Relaxed surfaces of CdMg2As2 (P-3m1)

Miller indices refer to the conventional cell with roughly a = 4.3 Å, c = 6.9 Å. A slab's termination, or an adsorbate's site, needn't be the most stable one. Unless it was free, the lattice is the bulk crystal's, which may come from another functional.

A (01-12) slab (24 As, 12 Cd and 24 Mg atoms), relaxed in r2SCAN:
60
Lattice="8.6421 0 0 0 10.1152 0 0 0 29.4843" pbc="T T F"
Mg 0 6.29 7.432
Mg 4.321 6.747 7.533
As 2.061 7.831 7.461
As 6.581 7.831 7.461
Cd 0 9.432 7.715
As 0 4.483 9.298
As 4.321 4.743 9.257
Mg 2.092 6.126 9.634
Mg 6.55 6.126 9.634
Mg 2.3 9.329 9.71
Mg 6.342 9.329 9.71
Cd 2.254 2.83 9.902
Cd 6.388 2.83 9.902
As 0 0.706 9.964
As 4.321 0.849 10.099
As 2.184 7.566 11.829
As 6.458 7.566 11.829
Cd 4.321 5.593 12.037
Mg 0 8.967 11.995
Cd 0 5.457 12.07
Mg 4.321 9.071 12.159
Mg 0 2.004 12.313
Mg 4.321 2.053 12.438
As 2.129 3.488 12.64
As 6.514 3.488 12.64
As 0 0.152 14.284
As 4.321 0.219 14.449
Mg 2.126 1.621 14.654
Mg 6.516 1.621 14.654
Cd 2.119 8.306 14.742
Cd 6.523 8.306 14.742
Mg 2.126 4.876 14.83
Mg 6.516 4.876 14.83
As 4.321 6.279 15.035
As 0 6.345 15.201
As 2.129 3.01 16.844
As 6.514 3.01 16.844
Mg 4.321 4.445 17.047
Mg 0 4.494 17.171
Mg 4.321 7.542 17.325
Cd 4.321 0.905 17.447
Cd 0 1.041 17.415
Mg 0 7.646 17.489
As 2.184 9.046 17.656
As 6.458 9.046 17.656
As 4.321 5.649 19.385
As 0 5.792 19.52
Cd 2.254 3.668 19.582
Cd 6.388 3.668 19.582
Mg 2.3 7.284 19.774
Mg 6.342 7.284 19.774
Mg 2.092 0.372 19.85
Mg 6.55 0.372 19.85
As 4.321 1.755 20.228
As 0 2.015 20.187
Cd 0 7.181 21.769
As 2.061 8.782 22.023
As 6.581 8.782 22.023
Mg 4.321 9.866 21.952
Mg 0 0.208 22.053

A (01-11) slab (10 As, 5 Cd and 10 Mg atoms), relaxed in r2SCAN with the first 11 atoms held:
25
Lattice="4.321 0 0 -2.1605 7.7658 0 0 0 29.5308" pbc="T T F"
Cd 2.161 1.803 11.486
As 0 3.835 11.793
Mg 2.161 5.13 12.504
Mg 0 0.279 13.748
As 2.161 1.575 14.459
Cd 0 3.606 14.765
As 2.161 5.638 15.072
Mg 0 6.934 15.783
Mg 2.161 2.083 17.027
As 0 3.378 17.738
Cd 2.161 5.41 18.044
Mg 2.161 4.454 7.403
As 0 5.77 7.844
Cd 0 0.113 8.418
As 2.161 1.994 8.403
Mg 0 3.271 9.245
Mg 0 6.194 10.435
As 2.161 7.511 11.202
As 0 7.468 18.329
Mg 0 1.019 19.096
Mg 0 3.942 20.286
As 2.161 5.219 21.128
Cd 0 7.1 21.112
As 0 1.443 21.687
Mg 2.161 2.759 22.128
